Relaxed structures: P63/mmc Dy(0001) on Fm-3m DyH2(111)

1 cell of Dy(0001) on 1 of DyH2(111), with [1-210] along [10-1]; the film is strained by +1.0% and +1.0% in the plane and −0.7% along its normal. The learned potential PET-MAD placed the film on the substrate, for up to three pairs of terminations. DFT then relaxed up to 6 Å on each side of the interface, with the rest of the substrate held and the rest of the film rigid, and the same atoms of each slab alone.

The interface (Dy9H8), relaxed in r2SCAN+rVV10:
17
Lattice="3.6545 0 0 -1.8273 3.1649 0 0 0 38.4" pbc="T T F"
H -0.006 2.114 7.131
Dy 1.82 3.162 8.063
H 1.816 1.052 8.743
H 1.819 3.164 10.252
Dy 1.821 1.052 11.031
H -0.008 2.109 11.778
H 1.823 1.051 13.269
Dy -0.006 2.107 14.005
H 1.821 3.162 14.775
H 0.001 2.104 16.235
Dy 1.83 3.158 17.02
H 1.828 1.049 17.702
Dy 1.819 1.054 19.932
Dy 1.827 3.161 22.802
Dy 1.833 1.047 25.561
Dy -1.818 3.156 28.401
Dy 1.844 1.041 31.124

The strained slab of P63/mmc Dy(0001) alone (Dy5), relaxed in r2SCAN+rVV10:
5
Lattice="3.6545 0 0 -1.8273 3.1649 0 0 0 25.6" pbc="T T F"
Dy 1.797 1.068 7.308
Dy 3.641 0.007 10.008
Dy 1.824 1.06 12.801
Dy 0 0.004 15.641
Dy 1.834 1.054 18.364
